Relaxed point defects in Co (P63/mmc)

Each is one defect in a periodic cell, named by the atoms that it adds and removes. Nearby atoms may have rearranged, and its site needn't be the most stable one. Unless it was free, the lattice is the bulk crystal's, which may come from another functional.

Ta in place of one Co atom (Co63Ta, net moment 108.3 μB), relaxed in r2SCAN:
64
Lattice="0 -8.5601 4.0178 -4.9422 -8.5601 -4.0178 0 -17.1203 -8.0357" pbc="T T T"
Ta -4.939 -24.244 -11.014
Co -4.938 -31.345 -9.129
Co -4.938 -27.08 -9.088
Co -2.493 -22.839 -9.093
Co -3.701 -20.667 -9.055
Co -3.655 -24.997 -8.987
Co -4.938 -22.768 -8.972
Co -3.675 -30.593 -7.019
Co -4.938 -28.504 -7.017
Co -3.705 -26.393 -6.997
Co -4.938 -24.25 -7.033
Co -2.466 -24.234 -7.009
Co -3.693 -22.117 -6.981
Co -1.241 -22.108 -7.035
Co -4.938 -19.992 -6.999
Co -2.48 -19.988 -7.007
Co -1.277 -17.894 -7.02
Co -3.717 -17.849 -7.007
Co -4.939 -15.694 -7.016
Co -2.539 -15.703 -7.021
Co -1.258 -24.984 -5.097
Co -1.231 -20.671 -5.05
Co -2.441 -14.279 -5.075
Co -4.938 -27.101 -5.031
Co -2.468 -27.108 -5.045
Co -3.707 -24.967 -5.049
Co -4.938 -22.831 -5.041
Co -2.444 -22.836 -5.005
Co -3.703 -20.694 -5.03
Co -4.938 -18.558 -5.042
Co -2.479 -18.557 -5.04
Co -3.716 -16.413 -5.039
Co -1.28 -16.437 -4.969
Co -4.938 -14.265 -5.037
Co -3.702 -12.126 -5.042
Co -1.233 -12.107 -5.037
Co -3.711 -22.101 -2.99
Co -1.259 -22.033 -3.001
Co -4.938 -19.962 -2.977
Co -2.473 -19.954 -2.988
Co -3.702 -17.833 -3.005
Co -1.23 -17.833 -2.979
Co -4.938 -15.691 -2.996
Co -2.469 -15.674 -2.991
Co -1.241 -13.557 -2.963
Co -3.693 -13.548 -3.017
Co -4.938 -11.424 -3.001
Co -2.454 -11.427 -2.989
Co -3.658 -9.333 -3.002
Co -1.217 -9.289 -2.989
Co -2.396 -7.143 -3.003
Co -3.677 -16.423 -1.079
Co -4.938 -18.524 -1.008
Co -2.467 -18.548 -1.027
Co -1.227 -16.407 -1.032
Co -2.49 -14.276 -0.986
Co -3.703 -12.111 -1.032
Co -1.231 -12.134 -1.012
Co -2.456 -9.997 -1.022
Co -1.218 -7.853 -1.022
Co -1.232 -3.565 -1.024
Co -1.223 -13.541 1.028
Co -2.461 -11.394 1.029
Co -1.233 -9.273 1.012
